Relaxed point defects in SrTaO3 (Pm-3m)

Each is one defect in a periodic cell, named by the atoms that it adds and removes. Nearby atoms may have rearranged, and its site needn't be the most stable one. Unless it was free, the lattice is the bulk crystal's, which may come from another functional.

One interstitial Se atom (O48SeSr16Ta16), relaxed in r2SCAN with the lattice free:
81
Lattice="8.0505 8.0418 0.0179 -0.0025 -8.0217 8.1889 16.1001 -16.0476 16.3687" pbc="T T T"
Ta 2.012 -1.995 2.082
O 2.164 -0.001 2.122
Ta 6.006 2.047 2.12
O 6.179 4.049 2.063
Sr 7.827 -0.005 4.031
O 6.013 -2.003 4.149
Sr 0.064 -4.044 4.151
Sr 3.963 -4.043 4.151
O 2.012 -4.003 5.823
Ta 10.058 1.686 5.89
O 8.051 1.847 5.95
O 12.069 1.827 5.963
Ta 10.056 -1.758 6.126
Ta 6.011 -6.011 6.167
O 6.02 -3.988 6.212
Ta 6.038 -1.96 6.189
O 8.051 -1.882 6.15
O 10.051 0.01 7.153
Sr 8.077 -7.992 8.215
O 5.914 -6.015 8.234
O 10.042 -5.967 8.25
Sr 8.157 -3.927 8.195
Sr 11.965 -3.927 8.193
O 14.028 -1.923 8.246
Sr 4.071 -7.974 8.316
O 10.06 -2.199 8.26
O 10.194 -8.04 10.184
O 8.032 -6.147 10.234
Ta 10.059 -6.02 10.236
O 12.088 -5.881 10.2
Ta 10.057 -10.089 10.301
Ta 6.003 -10.014 10.296
O 8.036 -9.896 10.265
O 5.883 -7.998 10.334
Ta 14.119 -5.979 10.294
O 9.911 -3.99 10.276
O 14.216 -3.977 10.29
O 12.058 -2.122 10.311
Sr 12.244 -8.04 12.207
O 10.081 -5.773 12.181
O 10.069 -10.316 12.347
O 14.108 -10.015 12.327
O 14.086 -5.965 12.336
Sr 8.087 -11.993 12.413
Sr 12.009 -11.993 12.401
Sr 16.132 -8.046 12.417
O 18.121 -6.08 12.499
O 10.037 -8.074 13.096
O 12.062 -9.889 14.34
O 8.037 -13.995 14.44
Ta 10.061 -14.011 14.444
Ta 14.114 -14.023 14.358
O 10.059 -11.962 14.426
O 14.097 -12.003 14.396
Ta 18.113 -10.088 14.384
Ta 14.077 -9.982 14.371
O 16.102 -10.023 14.403
O 14.181 -7.989 14.362
O 12.084 -13.989 14.462
O 18.115 -8.019 14.511
Se 18.108 -13.5 16.344
Sr 12.059 -16.017 16.399
O 14.226 -14.019 16.416
O 18.107 -10.124 16.437
O 22.188 -9.953 16.425
Sr 16.051 -15.987 16.528
Sr 15.858 -11.775 16.462
Sr 20.4 -11.824 16.463
Ta 14.114 -18.032 18.473
O 16.113 -17.894 18.479
O 13.967 -16.022 18.45
O 20.134 -10.134 18.494
O 16.098 -14.21 18.682
Ta 18.109 -14.046 18.716
O 20.123 -13.904 18.682
O 17.949 -12.035 18.749
O 18.111 -17.921 20.513
O 22.123 -13.969 20.526
Sr 20.082 -16.051 20.585
O 22.041 -16.01 22.543
O 20.119 -18.048 22.593
